Relaxed structures from a DFT study of these cases:
- trimethylgallium adsorbed on a full inhibitor layer of (dimethylamino)trimethylsilane (bound by SiMe3(NMe2) → SiC5H14N* + ½ H2; 2.0 per nm²) on bare Mo(110)
- the reaction GaMe3 → GaMe2* + Me* (GaMe3 = trimethylgallium) at a full inhibitor layer of (dimethylamino)trimethylsilane (bound by SiMe3(NMe2) → SiC5H14N* + ½ H2; 2.0 per nm²) on bare Mo(110)
- the reaction GaMe3 → C3H8Ga* + H* (by C-H scission; GaMe3 = trimethylgallium) at a full inhibitor layer of (dimethylamino)trimethylsilane (bound by SiMe3(NMe2) → SiC5H14N* + ½ H2; 2.0 per nm²) on bare Mo(110)
- the reaction [C5H14NSi]* + GaMe3 → Me* + [C5H14NSi]GaMe2* (GaMe3 = trimethylgallium) at a full inhibitor layer of (dimethylamino)trimethylsilane (bound by SiMe3(NMe2) → SiC5H14N* + ½ H2; 2.0 per nm²) on bare Mo(110)
- trimethylgallium adsorbed on a full inhibitor layer of (dimethylamino)trimethylsilane (bound by SiMe3(NMe2) → SiC5H14N* + ½ H2; 2.0 per nm²), less one molecule per cell, on bare Mo(110)
- the reaction GaMe3 → GaMe2* + Me* (GaMe3 = trimethylgallium) at a full inhibitor layer of (dimethylamino)trimethylsilane (bound by SiMe3(NMe2) → SiC5H14N* + ½ H2; 2.0 per nm²), less one molecule per cell, on bare Mo(110)

They can include metastable forms and reference structures, such as a clean host or a free molecule. Learned potentials proposed many of the starting structures, and made any amorphous part.

A slab (C18GaH51Mo88N3Si3), relaxed in r2SCAN+rVV10 with the first 44 atoms held:
164
Lattice="12.9631 0 0 -6.1003 11.8623 0 0 0 27.5" pbc="T T F"
Mo 6.482 0 6
Mo 9.15 0.539 6
Mo 11.819 1.078 6
Mo 1.525 1.618 6
Mo 4.194 2.157 6
Mo 6.863 2.696 6
Mo 9.532 3.235 6
Mo -0.762 3.774 6
Mo 1.906 4.314 6
Mo 4.575 4.853 6
Mo 7.244 5.392 6
Mo -3.05 5.931 6
Mo -0.381 6.47 6
Mo 2.288 7.01 6
Mo 4.957 7.549 6
Mo 7.625 8.088 6
Mo -2.669 8.627 6
Mo 0 9.166 6
Mo 2.669 9.706 6
Mo 5.338 10.245 6
Mo -4.957 10.784 6
Mo -2.288 11.323 6
Mo 0 0 8.223
Mo 2.669 0.539 8.223
Mo 5.338 1.078 8.223
Mo 8.007 1.618 8.223
Mo 10.676 2.157 8.223
Mo 0.381 2.696 8.223
Mo 3.05 3.235 8.223
Mo 5.719 3.774 8.223
Mo 8.388 4.314 8.223
Mo -1.906 4.853 8.223
Mo 0.763 5.392 8.223
Mo 3.431 5.931 8.223
Mo 6.1 6.47 8.223
Mo 8.769 7.01 8.223
Mo -1.525 7.549 8.223
Mo 1.144 8.088 8.223
Mo 3.813 8.627 8.223
Mo 6.482 9.166 8.223
Mo -3.813 9.706 8.223
Mo -1.144 10.245 8.223
Mo 1.525 10.784 8.223
Mo 4.194 11.323 8.223
Mo -0.755 3.762 10.422
Mo 4.961 7.543 10.448
Mo 7.602 8.098 10.444
Mo -0.008 9.17 10.447
Mo 6.48 0.008 10.455
Mo 9.146 0.539 10.455
Mo 11.824 1.087 10.454
Mo 1.536 1.627 10.469
Mo 4.192 2.142 10.469
Mo 6.876 2.714 10.473
Mo 9.534 3.238 10.472
Mo 1.903 4.31 10.468
Mo 4.576 4.846 10.46
Mo 7.245 5.395 10.478
Mo 9.892 5.923 10.472
Mo -0.384 6.463 10.468
Mo 2.302 7.032 10.459
Mo -2.686 8.614 10.47
Mo 2.673 9.71 10.462
Mo 5.333 10.222 10.455
Mo -4.947 10.799 10.465
Mo -2.287 11.319 10.45
Mo -0.012 0.031 12.574
Mo 5.323 1.078 12.589
Mo 8.033 1.606 12.601
Mo 10.729 2.222 12.58
Mo 3.024 3.3 12.631
Mo 5.701 3.773 12.594
Mo -1.922 4.856 12.574
Mo 0.779 5.433 12.572
Mo 3.454 5.969 12.579
Mo 6.127 6.455 12.592
Mo 8.808 6.953 12.629
Mo -1.51 7.605 12.642
Mo 1.14 8.1 12.583
Mo 6.491 9.15 12.558
Mo -3.815 9.696 12.583
Mo -1.131 10.22 12.561
Mo 1.514 10.75 12.622
Mo 4.18 11.391 12.562
Mo 2.665 0.511 12.692
Mo 0.421 2.682 12.663
Mo 3.786 8.631 12.728
Mo 8.34 4.216 12.798
C -2.63 6.417 14.339
C 2.6 11.557 14.421
H -1.95 5.496 14.5
H 3.709 11.818 14.527
C 1.562 3.161 14.594
H 2.647 3.481 14.694
H -1.979 7.209 14.798
H 8.228 0.588 14.88
H 12.412 0.323 15.018
H 4.84 0.273 15.055
N 2.736 0.5 15.106
H 1.05 4.018 15.059
H 5.901 8.771 15.081
N 3.796 8.943 15.132
N 8.566 4.266 15.223
H 4.287 1.945 15.307
H 9.281 2.281 15.322
H 0.598 8.551 15.295
H -2.827 10.326 15.262
H 5.308 10.422 15.299
H -4.574 10.629 15.273
H 10.549 3.503 15.362
H 6.82 6.876 15.377
H 2.607 7.213 15.408
H 6.483 4.597 15.471
H 4.352 6.937 15.476
C 4.086 0.902 15.56
H 6.991 2.912 15.588
C 5.137 9.385 15.574
C -3.611 11.002 15.63
Si 1.49 1.678 15.706
C 9.543 3.266 15.715
Si 9.115 5.935 15.671
Si 2.535 10.153 15.653
C 7.265 3.938 15.85
C 3.553 7.63 15.752
C -0.164 0.833 15.908
H 7.953 8.065 15.999
C 0.922 9.29 16.032
C 7.652 7.016 16.069
H 0.129 10.044 16.082
H 12.059 1.601 16.155
H 0.858 5.992 16.246
H 4.104 4.507 16.476
H 4.201 0.763 16.644
H 12.834 0.118 16.737
H 5.255 9.267 16.661
H -3.594 10.984 16.73
H 9.542 3.22 16.812
H 7.316 4.023 16.946
H 3.556 7.737 16.857
H 0.991 8.806 17.013
H 7.31 6.82 17.092
H -1.954 5.297 17.2
H 3.985 11.468 17.236
C -2.901 5.83 17.29
C 0.862 5.767 17.317
C 3.088 10.849 17.315
H 0.498 4.742 17.428
C 1.955 2.082 17.487
C 4.226 4.922 17.48
H 5.103 5.574 17.476
H 2.837 2.716 17.566
H -2.669 6.848 17.618
H 2.285 11.484 17.703
H 0.155 6.437 17.808
H 1.122 2.605 17.965
H 2.134 1.173 18.069
H 9.475 5.361 18.085
Ga 2.662 5.949 18.085
H 3.272 10.072 18.063
H 4.444 4.101 18.17
C 2.906 7.162 19.616
H 2.216 8.007 19.578
H 3.927 7.543 19.687
H 2.697 6.619 20.543

A slab (C18GaH51Mo88N3Si3), relaxed in r2SCAN+rVV10 with the first 44 atoms held:
164
Lattice="12.9631 0 0 -6.1003 11.8623 0 0 0 27.5" pbc="T T F"
Mo 6.482 0 6
Mo 9.15 0.539 6
Mo 11.819 1.078 6
Mo 1.525 1.618 6
Mo 4.194 2.157 6
Mo 6.863 2.696 6
Mo 9.532 3.235 6
Mo -0.762 3.774 6
Mo 1.906 4.314 6
Mo 4.575 4.853 6
Mo 7.244 5.392 6
Mo -3.05 5.931 6
Mo -0.381 6.47 6
Mo 2.288 7.01 6
Mo 4.957 7.549 6
Mo 7.625 8.088 6
Mo -2.669 8.627 6
Mo 0 9.166 6
Mo 2.669 9.706 6
Mo 5.338 10.245 6
Mo -4.957 10.784 6
Mo -2.288 11.323 6
Mo 0 0 8.223
Mo 2.669 0.539 8.223
Mo 5.338 1.078 8.223
Mo 8.007 1.618 8.223
Mo 10.676 2.157 8.223
Mo 0.381 2.696 8.223
Mo 3.05 3.235 8.223
Mo 5.719 3.774 8.223
Mo 8.388 4.314 8.223
Mo -1.906 4.853 8.223
Mo 0.763 5.392 8.223
Mo 3.431 5.931 8.223
Mo 6.1 6.47 8.223
Mo 8.769 7.01 8.223
Mo -1.525 7.549 8.223
Mo 1.144 8.088 8.223
Mo 3.813 8.627 8.223
Mo 6.482 9.166 8.223
Mo -3.813 9.706 8.223
Mo -1.144 10.245 8.223
Mo 1.525 10.784 8.223
Mo 4.194 11.323 8.223
Mo -0.752 3.761 10.424
Mo 4.961 7.543 10.447
Mo 7.601 8.1 10.445
Mo -0.007 9.17 10.446
Mo 6.479 0.007 10.456
Mo 9.144 0.537 10.456
Mo 11.821 1.084 10.451
Mo 1.535 1.625 10.468
Mo 4.194 2.138 10.466
Mo 6.878 2.715 10.473
Mo 9.532 3.238 10.47
Mo 1.904 4.313 10.464
Mo 4.579 4.849 10.459
Mo 7.246 5.398 10.477
Mo 9.893 5.924 10.471
Mo -0.383 6.463 10.468
Mo 2.302 7.033 10.46
Mo -2.683 8.616 10.47
Mo 2.673 9.711 10.462
Mo 5.331 10.221 10.457
Mo -4.945 10.8 10.466
Mo -2.287 11.317 10.451
Mo -0.008 0.035 12.574
Mo 5.318 1.077 12.582
Mo 8.035 1.606 12.603
Mo 10.725 2.219 12.58
Mo 3.031 3.304 12.606
Mo 5.706 3.781 12.594
Mo -1.928 4.853 12.568
Mo 0.788 5.424 12.577
Mo 3.467 5.981 12.583
Mo 6.132 6.459 12.595
Mo 8.807 6.955 12.627
Mo -1.511 7.607 12.634
Mo 1.139 8.1 12.584
Mo 6.491 9.154 12.563
Mo -3.812 9.705 12.583
Mo -1.139 10.228 12.57
Mo 1.513 10.747 12.624
Mo 4.184 11.391 12.569
Mo 2.652 0.519 12.713
Mo 0.41 2.678 12.654
Mo 3.785 8.626 12.737
Mo 8.341 4.218 12.8
C -2.622 6.42 14.327
C 2.602 11.541 14.426
C 1.532 3.291 14.536
H -1.94 5.5 14.485
H 3.713 11.789 14.54
H 2.634 3.569 14.628
H -1.965 7.214 14.778
H 8.239 0.571 14.894
H 1.061 4.171 15.011
H 4.804 0.347 15.106
N 2.708 0.618 15.136
H 5.872 8.726 15.094
N 3.768 8.906 15.139
H 12.379 0.431 15.152
N 8.587 4.268 15.223
H 4.289 2.037 15.291
H 9.286 2.277 15.317
H 10.563 3.489 15.344
H 0.576 8.527 15.259
H 5.29 10.381 15.299
H 6.86 6.889 15.404
H 2.568 7.179 15.442
H -2.888 10.443 15.359
H -4.629 10.77 15.364
H 6.508 4.611 15.49
H 4.312 6.9 15.497
C 4.063 1.009 15.585
H 7.007 2.922 15.599
C 5.109 9.346 15.582
Si 2.513 10.122 15.645
Si 1.464 1.825 15.676
C 9.559 3.26 15.707
Si 9.147 5.933 15.675
C -3.661 11.14 15.707
C 3.516 7.595 15.782
C 7.288 3.947 15.86
C -0.175 0.989 16
C 0.879 9.284 15.989
H 0.09 10.043 15.988
C 7.688 7.007 16.104
H 7.99 8.057 16.068
H -0.907 1.769 16.237
H 4.169 0.906 16.675
H 5.225 9.235 16.67
H 9.567 3.215 16.805
H 4.402 4.903 16.815
H -3.641 11.165 16.808
H -0.1 0.324 16.867
H 3.508 7.686 16.878
H 7.352 4.032 16.955
H 1.181 5.879 17.04
H 0.907 8.818 16.98
H -1.879 5.278 17.14
H 7.337 6.777 17.116
H 2.935 2.945 17.339
C -2.818 5.821 17.266
C 3.04 10.812 17.319
H 3.943 11.422 17.26
C 1.985 2.405 17.401
H -2.563 6.838 17.579
H 2.234 11.452 17.691
H 1.199 3.078 17.759
C 4.512 4.946 17.902
H 2.094 1.604 18.136
H 9.586 5.36 18.085
C 1.242 5.894 18.131
H 5.022 5.886 18.135
H 3.202 10.031 18.068
H 5.164 4.13 18.219
H 1.351 6.941 18.431
H 0.295 5.539 18.542
Ga 2.768 4.86 18.814
H 3.272 3.065 20.583
C 2.642 3.956 20.552
H 1.617 3.668 20.79
H 2.989 4.624 21.347

A slab (C18GaH51Mo88N3Si3), relaxed in r2SCAN+rVV10 with the first 44 atoms held:
164
Lattice="12.9631 0 0 -6.1003 11.8623 0 0 0 27.5" pbc="T T F"
Mo 6.482 0 6
Mo 9.15 0.539 6
Mo 11.819 1.078 6
Mo 1.525 1.618 6
Mo 4.194 2.157 6
Mo 6.863 2.696 6
Mo 9.532 3.235 6
Mo -0.762 3.774 6
Mo 1.906 4.314 6
Mo 4.575 4.853 6
Mo 7.244 5.392 6
Mo -3.05 5.931 6
Mo -0.381 6.47 6
Mo 2.288 7.01 6
Mo 4.957 7.549 6
Mo 7.625 8.088 6
Mo -2.669 8.627 6
Mo 0 9.166 6
Mo 2.669 9.706 6
Mo 5.338 10.245 6
Mo -4.957 10.784 6
Mo -2.288 11.323 6
Mo 0 0 8.223
Mo 2.669 0.539 8.223
Mo 5.338 1.078 8.223
Mo 8.007 1.618 8.223
Mo 10.676 2.157 8.223
Mo 0.381 2.696 8.223
Mo 3.05 3.235 8.223
Mo 5.719 3.774 8.223
Mo 8.388 4.314 8.223
Mo -1.906 4.853 8.223
Mo 0.763 5.392 8.223
Mo 3.431 5.931 8.223
Mo 6.1 6.47 8.223
Mo 8.769 7.01 8.223
Mo -1.525 7.549 8.223
Mo 1.144 8.088 8.223
Mo 3.813 8.627 8.223
Mo 6.482 9.166 8.223
Mo -3.813 9.706 8.223
Mo -1.144 10.245 8.223
Mo 1.525 10.784 8.223
Mo 4.194 11.323 8.223
Mo 4.215 2.143 10.425
Mo -0.739 3.769 10.448
Mo 1.902 4.302 10.448
Mo -0.387 6.463 10.426
Mo 4.963 7.553 10.443
Mo -4.975 10.786 10.448
Mo 0.359 11.841 10.447
Mo 9.139 0.544 10.463
Mo 11.813 1.075 10.467
Mo 1.539 1.62 10.465
Mo 6.876 2.715 10.463
Mo 9.545 3.258 10.468
Mo 4.573 4.839 10.456
Mo 7.263 5.405 10.472
Mo 9.909 5.925 10.477
Mo 2.293 7.018 10.462
Mo 7.643 8.119 10.458
Mo -2.66 8.639 10.489
Mo 0.003 9.161 10.46
Mo 2.672 9.717 10.471
Mo 5.327 10.235 10.467
Mo -2.31 11.299 10.484
Mo 2.638 0.543 12.545
Mo 5.316 1.115 12.543
Mo 8.011 1.652 12.517
Mo 6.12 6.457 12.532
Mo 12.934 0.021 12.579
Mo 10.681 2.183 12.583
Mo 3.012 3.261 12.606
Mo 5.676 3.792 12.563
Mo -1.951 4.882 12.613
Mo 0.757 5.39 12.614
Mo 3.466 5.971 12.558
Mo 8.794 6.95 12.63
Mo -1.446 7.589 12.603
Mo 1.163 8.076 12.591
Mo 6.477 9.169 12.572
Mo 1.548 10.75 12.619
Mo 0.373 2.71 12.66
Mo 3.808 8.583 12.704
Mo -3.841 9.704 12.736
Mo -1.121 10.267 12.723
Mo 4.158 11.356 12.658
Mo 8.36 4.3 12.808
C 1.436 3.756 14.388
C 9.555 5.425 14.442
H -0.497 11.484 14.439
H 2.582 3.835 14.481
H 1.149 4.828 14.625
H -2.281 5.411 14.606
H -4.998 10.052 14.617
C 2.885 11.175 14.583
H 1.775 11.373 14.636
H 9.281 6.493 14.692
H 6.173 7.959 14.779
Ga -2.196 9.096 14.861
H 9.388 0.267 14.957
H 5.345 4.339 15.126
H 4.314 6.388 15.055
N 4.137 8.485 15.096
H 5.867 9.696 15.087
C -1.178 10.921 15.134
H 1.048 0.522 15.222
H 6.078 2.08 15.244
C -4.176 9.638 15.239
H 10.131 2.228 15.3
N 7.371 3.742 15.272
H 7.801 1.676 15.378
H 6.501 5.661 15.387
H 2.686 6.979 15.435
C 5.569 8.678 15.366
H -1.944 11.622 15.468
H -0.576 1.126 15.576
C 3.748 7.156 15.603
C 7.031 2.381 15.696
C 6.265 4.628 15.654
H 0.979 8.719 15.721
H 8.395 8.747 15.732
Si 8.953 4.345 15.832
Si 3.19 9.848 15.828
C 0.458 1.121 15.928
Si 1.194 2.839 16.03
H 0.096 5.606 16.035
H -3.995 10.42 15.983
H -0.518 10.656 15.961
H 3.562 2.063 16.071
C 10.076 2.906 16.16
H 11.095 3.261 16.35
H 5.819 8.53 16.426
H -2.417 7.118 16.505
C -1.842 8.043 16.5
C 1.625 9.109 16.514
H -0.789 7.805 16.625
H 6.061 4.575 16.735
H 3.974 7.049 16.676
H 6.924 2.312 16.79
C 2.917 2.624 16.756
H 0.503 0.609 16.895
H 3.392 3.594 16.936
H 5.066 11.089 16.938
H 9.746 2.33 17.03
H 1.068 9.887 17.042
N 0.187 3.779 17.087
C 0.06 5.218 17.055
H 1.818 8.307 17.23
H 8.165 6.217 17.313
H -2.168 8.652 17.35
C 4.165 10.565 17.263
C 8.694 5.27 17.444
H -0.911 5.514 17.47
H 0.832 5.736 17.65
H 2.882 2.085 17.707
H 3.527 11.297 17.768
H 9.659 5.498 17.903
H 4.452 9.816 18.005
H 8.129 4.663 18.158
H -0.038 2.165 18.418
C -0.104 3.253 18.407
H -1.124 3.526 18.71
H 0.583 3.645 19.173

A slab (C18GaH51Mo88N3Si3), relaxed in r2SCAN+rVV10 with the first 44 atoms held:
164
Lattice="12.9631 0 0 -6.1003 11.8623 0 0 0 27.5" pbc="T T F"
Mo 6.482 0 6
Mo 9.15 0.539 6
Mo 11.819 1.078 6
Mo 1.525 1.618 6
Mo 4.194 2.157 6
Mo 6.863 2.696 6
Mo 9.532 3.235 6
Mo -0.762 3.774 6
Mo 1.906 4.314 6
Mo 4.575 4.853 6
Mo 7.244 5.392 6
Mo -3.05 5.931 6
Mo -0.381 6.47 6
Mo 2.288 7.01 6
Mo 4.957 7.549 6
Mo 7.625 8.088 6
Mo -2.669 8.627 6
Mo 0 9.166 6
Mo 2.669 9.706 6
Mo 5.338 10.245 6
Mo -4.957 10.784 6
Mo -2.288 11.323 6
Mo 0 0 8.223
Mo 2.669 0.539 8.223
Mo 5.338 1.078 8.223
Mo 8.007 1.618 8.223
Mo 10.676 2.157 8.223
Mo 0.381 2.696 8.223
Mo 3.05 3.235 8.223
Mo 5.719 3.774 8.223
Mo 8.388 4.314 8.223
Mo -1.906 4.853 8.223
Mo 0.763 5.392 8.223
Mo 3.431 5.931 8.223
Mo 6.1 6.47 8.223
Mo 8.769 7.01 8.223
Mo -1.525 7.549 8.223
Mo 1.144 8.088 8.223
Mo 3.813 8.627 8.223
Mo 6.482 9.166 8.223
Mo -3.813 9.706 8.223
Mo -1.144 10.245 8.223
Mo 1.525 10.784 8.223
Mo 4.194 11.323 8.223
Mo 9.135 0.537 10.442
Mo -0.388 6.461 10.429
Mo 4.96 7.542 10.444
Mo 0.001 9.157 10.444
Mo 11.834 1.08 10.455
Mo 1.535 1.637 10.452
Mo 4.222 2.163 10.471
Mo 6.859 2.704 10.451
Mo 9.543 3.233 10.459
Mo -0.742 3.786 10.459
Mo 1.909 4.311 10.461
Mo 4.577 4.843 10.458
Mo 7.245 5.393 10.465
Mo 9.908 5.931 10.473
Mo 2.299 7.016 10.47
Mo 7.627 8.104 10.458
Mo -2.68 8.633 10.47
Mo 2.67 9.708 10.467
Mo 5.331 10.222 10.452
Mo -4.963 10.803 10.455
Mo -2.294 11.316 10.475
Mo 0.372 11.851 10.464
Mo 0.006 0.034 12.569
Mo 2.683 0.515 12.591
Mo 5.351 1.102 12.609
Mo 8.04 1.572 12.599
Mo 10.727 2.211 12.563
Mo 3.051 3.317 12.618
Mo 8.374 4.251 12.596
Mo 0.751 5.388 12.631
Mo 3.462 5.996 12.571
Mo 6.094 6.472 12.555
Mo -1.455 7.571 12.592
Mo 1.138 8.099 12.57
Mo 6.435 9.143 12.56
Mo 1.525 10.751 12.62
Mo 4.194 11.39 12.557
Mo 0.389 2.712 12.652
Mo 5.761 3.75 12.74
Mo -1.946 4.874 12.651
Mo 8.812 6.97 12.681
Mo 3.766 8.646 12.75
Mo -3.906 9.675 12.696
Mo -1.175 10.256 12.669
C 4.342 0.089 14.351
C 1.363 3.722 14.414
C 9.228 5.246 14.381
C 2.642 11.637 14.367
H 9.861 0.037 14.464
H 2.494 3.655 14.584
H 9.054 6.358 14.619
H -5.108 10.228 14.643
H 3.288 0.266 14.69
H 1.174 4.811 14.66
H 10.293 5.094 14.723
Ga -2.645 8.592 14.699
H -1.53 10.914 14.718
H 8.278 0.695 14.788
H 4.961 0.749 14.975
H 0.639 0.499 15.167
H 5.98 6.122 15.205
H 5.731 8.415 15.201
N 3.686 8.958 15.178
C -4.296 9.767 15.232
N 6.52 4.077 15.286
H 5.437 10.156 15.326
H 4.63 4.982 15.357
H 0.428 9.111 15.412
H 11.984 1.164 15.46
H 3.842 6.878 15.455
H 2.187 7.48 15.474
H 9.242 2.113 15.575
C 5.076 9.176 15.646
H 6.615 2.004 15.677
H 4.989 2.712 15.734
Si 8.256 4.411 15.74
C 5.649 5.193 15.689
H -0.39 5.559 15.726
Si 2.602 10.331 15.698
C 0.041 1.121 15.846
C 3.207 7.698 15.791
H 8.187 9.01 15.858
H -3.882 10.554 15.867
Si 0.805 2.827 15.999
C 6.038 2.875 15.989
C 0.919 9.714 16.178
C 9.171 2.899 16.323
H 0.281 10.588 16.349
H 3.041 1.86 16.508
H 10.2 3.224 16.519
C -2.036 8.225 16.549
H -1.082 7.711 16.593
H 5.148 9.104 16.739
H 0.037 0.611 16.817
C -0.456 5.229 16.766
H 5.647 5.353 16.777
N -0.346 3.792 16.876
H 3.249 7.749 16.89
C 2.372 2.566 17.011
H 7.838 6.558 16.999
H 6.112 2.985 17.083
H -1.435 5.549 17.139
H -2.793 7.64 17.074
H 0.954 9.147 17.112
H -1.941 9.189 17.057
H 4.276 11.59 17.102
H 8.76 2.481 17.244
H 2.924 3.498 17.163
C 8.195 5.552 17.232
C 3.331 11.068 17.267
H 0.302 5.777 17.355
H 9.212 5.646 17.623
H 2.617 11.798 17.66
H 2.139 2.147 17.994
H 7.576 5.15 18.039
H 3.485 10.317 18.048
C -0.668 3.341 18.219
H -0.658 2.251 18.279
H -1.674 3.676 18.502
H 0.031 3.731 18.976

A slab (C18GaH51Mo88N3Si3), relaxed in r2SCAN+rVV10 with the first 44 atoms held:
164
Lattice="12.9631 0 0 -6.1003 11.8623 0 0 0 27.5" pbc="T T F"
Mo 6.482 0 6
Mo 9.15 0.539 6
Mo 11.819 1.078 6
Mo 1.525 1.618 6
Mo 4.194 2.157 6
Mo 6.863 2.696 6
Mo 9.532 3.235 6
Mo -0.762 3.774 6
Mo 1.906 4.314 6
Mo 4.575 4.853 6
Mo 7.244 5.392 6
Mo -3.05 5.931 6
Mo -0.381 6.47 6
Mo 2.288 7.01 6
Mo 4.957 7.549 6
Mo 7.625 8.088 6
Mo -2.669 8.627 6
Mo 0 9.166 6
Mo 2.669 9.706 6
Mo 5.338 10.245 6
Mo -4.957 10.784 6
Mo -2.288 11.323 6
Mo 0 0 8.223
Mo 2.669 0.539 8.223
Mo 5.338 1.078 8.223
Mo 8.007 1.618 8.223
Mo 10.676 2.157 8.223
Mo 0.381 2.696 8.223
Mo 3.05 3.235 8.223
Mo 5.719 3.774 8.223
Mo 8.388 4.314 8.223
Mo -1.906 4.853 8.223
Mo 0.763 5.392 8.223
Mo 3.431 5.931 8.223
Mo 6.1 6.47 8.223
Mo 8.769 7.01 8.223
Mo -1.525 7.549 8.223
Mo 1.144 8.088 8.223
Mo 3.813 8.627 8.223
Mo 6.482 9.166 8.223
Mo -3.813 9.706 8.223
Mo -1.144 10.245 8.223
Mo 1.525 10.784 8.223
Mo 4.194 11.323 8.223
Mo 9.168 0.528 10.441
Mo 11.842 1.083 10.432
Mo 1.909 4.312 10.443
Mo -0.374 6.46 10.415
Mo 0.367 11.849 10.428
Mo 1.543 1.632 10.47
Mo 4.211 2.13 10.461
Mo 6.863 2.703 10.463
Mo 9.532 3.232 10.453
Mo -0.761 3.776 10.47
Mo 4.571 4.844 10.45
Mo 7.23 5.399 10.452
Mo -3.044 5.937 10.469
Mo 2.304 7.031 10.482
Mo 4.952 7.545 10.462
Mo 7.634 8.105 10.454
Mo -2.663 8.633 10.464
Mo -0.012 9.152 10.469
Mo 2.671 9.707 10.463
Mo 5.312 10.211 10.493
Mo -4.947 10.807 10.452
Mo -2.303 11.314 10.477
Mo 6.106 6.483 12.535
Mo 0.017 0.056 12.567
Mo 5.36 1.05 12.597
Mo 7.974 1.584 12.573
Mo 0.366 2.712 12.634
Mo 3.054 3.288 12.58
Mo 8.459 4.321 12.592
Mo -1.87 4.936 12.612
Mo 0.77 5.372 12.602
Mo 3.457 5.996 12.571
Mo 8.739 6.959 12.601
Mo -1.56 7.57 12.643
Mo 1.14 8.037 12.574
Mo 6.52 9.171 12.582
Mo -3.807 9.681 12.613
Mo -1.081 10.264 12.641
Mo 1.519 10.726 12.626
Mo 4.218 11.367 12.607
Mo 10.653 2.187 12.655
Mo 5.664 3.751 12.709
Mo 2.622 0.592 12.755
Mo 3.857 8.663 12.905
H 11.392 0.612 13.702
C 8.961 2.69 14.184
C 1.499 3.688 14.35
C -2.104 8.995 14.362
C 3.055 10.452 14.416
H 2.642 3.804 14.473
H 8.754 3.764 14.52
H -3.181 9.305 14.577
H -1.514 9.937 14.637
H 1.968 10.679 14.647
H 3.56 11.443 14.612
H 5.602 4.718 14.672
Ga 6.756 2.145 14.829
H 1.143 4.672 14.753
H 3.714 5.88 14.989
H 5.935 6.704 15.018
H 9.503 2.307 15.06
H 8.381 6.634 15.111
H -2.391 4.989 15.168
N 2.309 0.974 15.298
N 4.219 7.911 15.259
H 6.281 8.421 15.267
C 6.063 3.986 15.373
H 0.05 6.478 15.408
H -5.377 11.444 15.39
H 4.275 0.241 15.502
H 12.034 1.3 15.527
H 2.36 6.925 15.49
H 0.645 8.12 15.519
H 4.139 1.996 15.558
C 3.419 6.736 15.625
C 5.622 7.604 15.563
Si 1.313 2.437 15.723
H -3.784 10.778 15.725
H 6.901 4.522 15.825
H 5.896 10.586 15.8
C 3.665 1.068 15.875
Si 3.679 9.503 15.882
C -4.428 11.642 15.884
C -0.01 7.39 16.004
Si -1.74 8.061 15.982
H 5.297 3.804 16.133
C 8.731 6.946 16.124
C -0.435 1.992 16.205
H -1.02 2.917 16.203
C -2.412 5.367 16.214
H 8.466 7.999 16.25
H 6.597 0.008 16.28
N -2.819 6.747 16.308
C 6.911 1.035 16.479
H -1.416 5.225 16.634
H 5.761 7.393 16.635
C 5.161 10.386 16.58
H 3.608 6.427 16.665
H 7.957 1.01 16.8
H 9.852 4.728 16.767
H 8.151 6.357 16.847
H 1.401 9.46 16.949
H 3.646 1.024 16.973
H 0.356 7.204 17.018
H 4.835 11.349 16.983
H -4.59 11.754 16.968
H 3.049 3.614 17.117
H -0.455 1.579 17.218
H -1.346 10.212 17.204
H 6.312 1.436 17.3
C 2.044 3.217 17.273
C 2.434 9.351 17.273
C -1.924 9.3 17.382
H 5.645 9.831 17.388
H -2.963 9.598 17.54
H 1.4 4.054 17.562
H 2.52 8.407 17.816
H 2.635 10.16 17.981
H 2.08 2.527 18.121
H -1.568 8.85 18.313
